Relaxed structures: Pnma Co2Si(001) on I-42d AgAlTe2(110)

6 cells of Co2Si(001) on 2 of AgAlTe2(110), with [010] along [1-11]; the film is strained by +3.5% and −1.1% in the plane and −0.8% along its normal. The learned potential PET-MAD placed the film on the substrate, for up to three pairs of terminations. DFT then relaxed up to 6 Å on each side of the interface, with the rest of the substrate held and the rest of the film rigid, and the same atoms of each slab alone.

The interface (18 Ag, 18 Al, 96 Co, 48 Si and 36 Te atoms), relaxed in r2SCAN+rVV10:
216
Lattice="7.5008 0 0 3.2092 14.3747 0 0 0 46.08" pbc="T T F"
Te 7.702 2.845 6.656
Te 5.556 10.032 6.656
Te 2.62 6.29 7.303
Te 7.975 13.478 7.303
Ag 7.16 0.499 7.924
Al 2.142 3.804 7.918
Ag 5.014 7.686 7.924
Al 7.497 10.992 7.918
Ag 6.844 3.458 9.205
Ag 4.699 10.646 9.205
Te 3.977 2.705 9.394
Te 9.332 9.892 9.394
Al 3.734 0.082 9.482
Al 9.089 7.269 9.482
Te 6.652 6.293 9.629
Te 4.506 13.481 9.629
Te 2.865 6.362 11.617
Te 8.22 13.549 11.617
Al 0 0 11.708
Ag 2.677 3.594 11.708
Al 5.355 7.187 11.708
Ag 8.033 10.781 11.708
Te 7.579 2.622 11.799
Te 5.434 9.81 11.799
Ag 3.75 0 13.949
Al 6.428 3.594 13.949
Te 6.507 6.216 13.858
Ag 1.605 7.187 13.949
Al 4.282 10.781 13.949
Te 4.361 13.403 13.858
Te 3.938 2.768 14.04
Te 9.293 9.956 14.04
Te 7.688 2.768 16.099
Te 5.542 9.956 16.099
Ag 0 0 16.19
Al 2.677 3.594 16.19
Ag 5.355 7.187 16.19
Al 8.033 10.781 16.19
Te 2.756 6.216 16.28
Te 8.111 13.403 16.28
Te 3.829 2.622 18.339
Te 9.184 9.81 18.339
Al 3.75 0 18.43
Ag 6.428 3.594 18.43
Al 1.605 7.187 18.43
Ag 4.282 10.781 18.43
Te 6.615 6.362 18.521
Te 4.469 13.549 18.521
Te 2.808 6.387 20.616
Ag 7.948 10.837 20.589
Te 8.244 13.602 20.609
Al 0.037 0.046 20.661
Te 7.674 2.656 20.69
Ag 2.772 3.626 20.688
Al 5.319 7.146 20.66
Te 5.409 9.751 20.773
Ag 8.936 7.543 22.725
Te 4.474 13.271 22.694
Te 6.438 6.201 22.844
Te 4.084 2.79 22.949
Al 6.556 3.556 22.884
Al 4.197 10.691 22.904
Ag 7.013 14.373 23.046
Te 9.146 10.238 23.078
Te 0.672 2.244 24.559
Al 2.812 3.787 25.04
Te 5.298 9.752 25.125
Te 1.721 6.125 25.221
Ag 5.091 13.879 25.308
Te 5.533 0.049 25.383
Ag 5.386 6.728 25.383
Al 9.036 10.369 25.744
Co 7.466 0.925 26.674
Co 3.564 5.475 26.798
Co 7.347 5.573 26.828
Co 7.046 10.307 26.825
Co 3.705 0.701 26.871
Co 3.526 10.213 26.858
Si 7.362 3.159 27.088
Si 3.472 7.789 27.135
Si 7.242 7.849 27.147
Si 3.391 12.486 27.098
Si 6.997 12.545 27.095
Si 3.724 2.965 27.164
Co 5.517 4.24 27.843
Co 9.076 8.98 27.824
Co 5.128 13.784 27.85
Co 8.976 13.772 27.756
Co 1.734 4.195 27.868
Co 5.336 8.99 27.935
Co 9.002 11.4 28.128
Co 1.848 1.845 28.2
Co 5.587 1.855 28.184
Co 1.676 6.619 28.224
Co 5.415 6.636 28.157
Co 5.238 11.416 28.269
Si 7.51 0.684 28.97
Si 3.764 0.71 29.095
Si 3.584 5.494 29.063
Si 7.329 5.478 29.069
Si 3.388 10.295 29.109
Si 7.164 10.275 29.072
Co 3.298 12.764 29.345
Co 7.109 12.774 29.331
Co 3.678 3.205 29.376
Co 7.421 3.174 29.36
Co 3.483 7.982 29.367
Co 7.27 7.961 29.376
Co 1.877 0.069 30.206
Co 5.662 0.061 30.201
Co 1.717 4.854 30.228
Co 5.463 4.859 30.219
Co 5.286 9.643 30.238
Co 9.03 9.645 30.224
Si 1.813 2.561 30.468
Si 5.565 2.555 30.47
Si 1.64 7.349 30.49
Si 5.386 7.348 30.457
Si 8.957 12.143 30.468
Si 5.215 12.17 30.474
Co 3.72 1.449 31.293
Co 7.476 1.438 31.272
Co 3.548 6.239 31.291
Co 7.289 6.235 31.294
Co 3.362 11.038 31.296
Co 7.115 11.034 31.284
Co 3.629 3.848 31.726
Co 7.382 3.841 31.715
Co 3.453 8.638 31.725
Co 7.197 8.636 31.724
Co 3.268 13.43 31.718
Co 7.017 13.432 31.712
Si 1.907 0.182 32.518
Si 5.658 0.182 32.518
Si 1.727 4.973 32.518
Si 5.477 4.973 32.518
Si 5.297 9.765 32.518
Si 9.047 9.765 32.518
Co 1.802 2.464 32.766
Co 5.552 2.464 32.766
Co 1.621 7.256 32.766
Co 5.372 7.256 32.766
Co 5.191 12.047 32.766
Co 8.942 12.047 32.766
Co 3.772 0.802 33.685
Co 7.522 0.802 33.685
Co 3.591 5.594 33.685
Co 7.342 5.594 33.685
Co 3.411 10.385 33.685
Co 7.161 10.385 33.685
Si 3.667 3.083 33.931
Si 7.418 3.083 33.931
Si 3.487 7.874 33.931
Si 7.237 7.874 33.931
Si 3.307 12.666 33.931
Si 7.057 12.666 33.931
Co 1.767 4.191 34.712
Co 5.517 4.191 34.712
Co 5.337 8.983 34.712
Co 9.088 8.983 34.712
Co 5.157 13.774 34.712
Co 8.907 13.774 34.712
Co 1.857 1.793 35.142
Co 5.607 1.793 35.142
Co 1.677 6.585 35.142
Co 5.427 6.585 35.142
Co 5.247 11.376 35.142
Co 8.997 11.376 35.142
Si 3.755 0.718 35.976
Si 7.505 0.718 35.976
Si 3.574 5.51 35.976
Si 7.325 5.51 35.976
Si 3.394 10.302 35.976
Si 7.144 10.302 35.976
Co 3.679 3.221 36.227
Co 7.429 3.221 36.227
Co 3.499 8.012 36.227
Co 7.249 8.012 36.227
Co 3.318 12.804 36.227
Co 7.069 12.804 36.227
Co 1.889 0.075 37.066
Co 5.64 0.075 37.066
Co 1.709 4.866 37.066
Co 5.459 4.866 37.066
Co 5.279 9.658 37.066
Co 9.029 9.658 37.066
Si 1.816 2.54 37.298
Si 5.566 2.54 37.298
Si 5.386 7.332 37.298
Si 9.136 7.332 37.298
Si 5.205 12.123 37.298
Si 8.956 12.123 37.298
Co 3.72 1.454 38.23
Co 7.47 1.454 38.23
Co 3.539 6.246 38.23
Co 7.29 6.246 38.23
Co 3.359 11.037 38.23
Co 7.109 11.037 38.23
Co 3.617 3.89 38.591
Co 7.368 3.89 38.591
Co 3.437 8.681 38.591
Co 7.187 8.681 38.591
Co 3.256 13.473 38.591
Co 7.007 13.473 38.591
Si 1.882 0.361 39.336
Si 5.632 0.361 39.336
Si 1.701 5.152 39.336
Si 5.452 5.152 39.336
Si 5.271 9.944 39.336
Si 9.022 9.944 39.336
Co 1.788 2.693 39.459
Co 5.539 2.693 39.459
Co 5.358 7.484 39.459
Co 9.109 7.484 39.459
Co 5.178 12.276 39.459
Co 8.928 12.276 39.459

The strained slab of Pnma Co2Si(001) alone (96 Co and 48 Si atoms), relaxed in r2SCAN+rVV10:
144
Lattice="7.5008 0 0 3.2092 14.3747 0 0 0 25.6" pbc="T T F"
Co 3.786 0.664 6.506
Co 7.537 0.664 6.506
Co 3.606 5.455 6.506
Co 7.356 5.455 6.506
Co 3.425 10.247 6.506
Co 7.176 10.247 6.506
Si 3.682 3.003 6.649
Si 7.433 3.003 6.649
Si 3.502 7.795 6.649
Si 7.252 7.795 6.649
Si 3.321 12.586 6.649
Si 7.072 12.586 6.649
Co 1.779 4.205 7.423
Co 5.529 4.205 7.423
Co 5.349 8.997 7.423
Co 9.099 8.997 7.423
Co 5.168 13.789 7.423
Co 8.919 13.789 7.423
Co 1.857 1.859 7.739
Co 5.607 1.859 7.739
Co 1.677 6.65 7.739
Co 5.427 6.65 7.739
Co 5.247 11.442 7.739
Co 8.997 11.442 7.739
Si 3.768 0.725 8.678
Si 7.519 0.725 8.678
Si 3.588 5.516 8.678
Si 7.338 5.516 8.678
Si 3.408 10.308 8.678
Si 7.158 10.308 8.678
Co 3.695 3.197 8.935
Co 7.445 3.197 8.935
Co 3.514 7.989 8.935
Co 7.265 7.989 8.935
Co 3.334 12.78 8.935
Co 7.084 12.78 8.935
Co 1.905 0.058 9.791
Co 5.655 0.058 9.791
Co 1.724 4.85 9.791
Co 5.475 4.85 9.791
Co 5.294 9.641 9.791
Co 9.045 9.641 9.791
Si 1.83 2.555 10.032
Si 5.58 2.555 10.032
Si 1.65 7.346 10.032
Si 5.4 7.346 10.032
Si 5.219 12.138 10.032
Si 8.97 12.138 10.032
Co 3.734 1.45 10.873
Co 7.485 1.45 10.873
Co 3.554 6.241 10.873
Co 7.304 6.241 10.873
Co 3.373 11.033 10.873
Co 7.124 11.033 10.873
Co 3.637 3.846 11.294
Co 7.388 3.846 11.294
Co 3.457 8.638 11.294
Co 7.207 8.638 11.294
Co 3.276 13.43 11.294
Co 7.027 13.43 11.294
Si 1.916 0.183 12.093
Si 5.666 0.183 12.093
Si 1.736 4.974 12.093
Si 5.486 4.974 12.093
Si 5.306 9.766 12.093
Si 9.056 9.766 12.093
Co 1.81 2.465 12.341
Co 5.561 2.465 12.341
Co 1.63 7.257 12.341
Co 5.38 7.257 12.341
Co 5.2 12.048 12.341
Co 8.95 12.048 12.341
Co 3.78 0.803 13.26
Co 7.531 0.803 13.26
Co 3.6 5.595 13.26
Co 7.35 5.595 13.26
Co 3.42 10.386 13.26
Co 7.17 10.386 13.26
Si 3.676 3.083 13.505
Si 7.426 3.083 13.505
Si 3.496 7.875 13.505
Si 7.246 7.875 13.505
Si 3.315 12.667 13.505
Si 7.066 12.667 13.505
Co 1.776 4.192 14.287
Co 5.526 4.192 14.287
Co 5.346 8.984 14.287
Co 9.096 8.984 14.287
Co 5.165 13.775 14.287
Co 8.916 13.775 14.287
Co 1.866 1.794 14.717
Co 5.616 1.794 14.717
Co 1.685 6.586 14.717
Co 5.436 6.586 14.717
Co 5.255 11.377 14.717
Co 9.006 11.377 14.717
Si 3.763 0.719 15.55
Si 7.514 0.719 15.55
Si 3.583 5.511 15.55
Si 7.333 5.511 15.55
Si 3.402 10.302 15.55
Si 7.153 10.302 15.55
Co 3.688 3.222 15.801
Co 7.438 3.222 15.801
Co 3.507 8.013 15.801
Co 7.258 8.013 15.801
Co 3.327 12.805 15.801
Co 7.077 12.805 15.801
Co 1.898 0.076 16.641
Co 5.648 0.076 16.641
Co 1.718 4.867 16.641
Co 5.468 4.867 16.641
Co 5.288 9.659 16.641
Co 9.038 9.659 16.641
Si 1.824 2.541 16.873
Si 5.575 2.541 16.873
Si 1.644 7.333 16.873
Si 5.394 7.333 16.873
Si 5.214 12.124 16.873
Si 8.964 12.124 16.873
Co 3.728 1.455 17.805
Co 7.479 1.455 17.805
Co 3.548 6.247 17.805
Co 7.298 6.247 17.805
Co 3.367 11.038 17.805
Co 7.118 11.038 17.805
Co 3.626 3.891 18.165
Co 7.376 3.891 18.165
Co 3.445 8.682 18.165
Co 7.196 8.682 18.165
Co 3.265 13.474 18.165
Co 7.016 13.474 18.165
Si 1.89 0.362 18.911
Si 5.641 0.362 18.911
Si 1.71 5.153 18.911
Si 5.46 5.153 18.911
Si 5.28 9.945 18.911
Si 9.03 9.945 18.911
Co 1.797 2.694 19.033
Co 5.547 2.694 19.033
Co 5.367 7.485 19.033
Co 9.117 7.485 19.033
Co 5.186 12.277 19.033
Co 8.937 12.277 19.033
